Relaxed structures: Zn0.6875Cd0.3125Se/Zn0.5625Mg0.4375S0.125Se0.6875Te0.1875 on Zn0.875Cd0.125Se(001)

Each layer is strained to the substrate's lattice, and an alloy is one quasirandom cell.

Bulk Zn0.5625Mg0.4375S0.125Se0.6875Te0.1875, strained in its (001) plane (7 Mg, 2 S, 11 Se, 3 Te and 9 Zn atoms), relaxed in r2SCAN+rVV10:
32
Lattice="8.0695 0 0 0 8.0695 0 0 0 11.9439" pbc="T T T"
Zn 3.935 4.005 0.693
Mg 4.029 0.053 0.798
Zn 0.095 3.903 0.765
Zn 0.036 0.113 0.869
Te 6.037 3.998 2.214
Se 6.119 0.056 2.299
Se 2.025 4.014 2.263
Se 1.976 8.068 2.334
Zn 1.995 2.017 3.689
Zn 1.944 6.031 3.727
Zn 6.085 1.98 3.797
Mg 6.165 6.135 3.9
Se 4.003 1.982 5.083
Se 0.05 2.05 5.184
Se 3.943 6.079 5.179
S 0.137 5.99 5.263
Mg 3.812 3.98 6.603
Zn 0.14 4.051 6.628
Mg 4.032 0.053 6.708
Mg 0.057 8.02 6.678
Te 6.081 4.002 8.13
Se 6.078 0.095 8.217
S 1.941 3.925 8.162
Se 2.038 0.052 8.251
Mg 2.077 5.938 9.556
Zn 1.988 2.061 9.65
Mg 5.924 6.169 9.75
Zn 6.083 1.999 9.797
Se 3.986 2.063 11.12
Se 0.051 1.986 11.198
Se 3.94 6.031 11.279
Te 0.033 6.074 11.319

A superlattice of the two layers (6 Cd, 9 Mg, 3 S, 41 Se, 4 Te and 33 Zn atoms), relaxed in r2SCAN:
96
Lattice="8.0695 0 0 0 8.0695 0 0 0 35.609" pbc="T T T"
Zn 0.019 4.107 0.699
Zn 0.037 8.028 0.677
Zn 4.027 4.052 0.75
Cd 4.011 8.058 0.761
Se 2.008 4.048 2.168
Se 6.072 4.066 2.151
Se 6.194 8.048 2.211
Se 1.884 8.063 2.257
Zn 1.979 2.037 3.594
Zn 6.106 2.031 3.565
Zn 1.984 6.038 3.623
Zn 6.101 6.047 3.641
Se 4.044 1.929 4.912
Se 4.028 6.15 4.974
Se 0.004 2.036 5.054
Se 0.025 6.037 5.109
Zn 0.026 0.026 6.493
Zn 4.011 0.031 6.472
Zn 0.026 4.011 6.504
Cd 4.001 4.015 6.507
Se 6.048 0.006 7.854
Se 2.023 0.109 7.965
Se 6.167 4.035 7.962
Se 1.897 3.926 8.074
Zn 1.981 1.997 9.586
Cd 6.101 1.992 9.592
Cd 1.975 6.08 9.573
Cd 6.11 6.083 9.58
Se 3.934 2.112 11.071
Se 0.108 1.984 11.213
Se 4.043 5.942 11.18
Se 0.006 6.074 11.327
Zn 0.021 0.024 12.71
Cd 4.044 0.025 12.659
Zn 0.021 4.002 12.653
Zn 4.014 4.001 12.656
Se 2.013 4.021 14.101
Se 6.058 3.994 14.07
Se 1.937 0.001 14.208
Se 6.155 0.01 14.215
Zn 1.991 6.025 15.546
Zn 6.081 5.995 15.537
Zn 1.998 2.034 15.555
Zn 6.077 2.047 15.588
Se 4.029 6.009 16.916
Se 0.024 2.002 17.016
Se 4.016 2.039 16.953
Se 0.009 6.036 16.995
Zn 0.09 4.018 18.395
Zn 3.939 4.036 18.373
Mg 4.049 8.045 18.474
Zn 0.006 8.052 18.455
Se 2.012 4.044 19.917
Te 6.05 4.035 19.885
Se 6.134 0.006 19.962
Se 1.951 8.015 19.951
Zn 1.984 1.994 21.304
Zn 6.096 1.972 21.427
Zn 1.94 6.03 21.424
Mg 6.159 6.129 21.609
Se 3.999 1.97 22.721
Se 0.054 2.043 22.841
Se 3.937 6.065 22.879
S 0.132 5.996 22.967
Zn 0.141 4.037 24.318
Mg 3.827 3.955 24.292
Mg 4.02 0.052 24.383
Mg 0.051 8.035 24.371
Te 6.086 4.003 25.839
Se 2.035 0.054 25.942
Se 6.064 0.095 25.907
S 1.952 3.924 25.855
Mg 2.085 5.941 27.258
Zn 1.989 2.06 27.36
Zn 6.078 1.993 27.51
Mg 5.935 6.181 27.465
Se 3.979 2.058 28.847
Se 0.051 1.987 28.915
Se 3.943 6.03 28.994
Te 0.047 6.102 29.045
Zn 0.094 3.913 30.42
Zn 3.932 4.004 30.374
Mg 3.983 0.046 30.478
Zn 0.039 0.136 30.575
Se 2.007 4.013 31.949
Te 6.046 3.999 31.887
Se 6.084 0.086 31.967
Se 1.974 0.025 32.08
Zn 1.928 6.018 33.445
Zn 6.066 1.99 33.503
Zn 1.996 2.058 33.453
Mg 6.168 6.162 33.543
Se 3.971 5.953 34.82
Se 0.009 2.035 34.927
Se 4.02 2.114 34.851
S 0.093 6.059 34.95
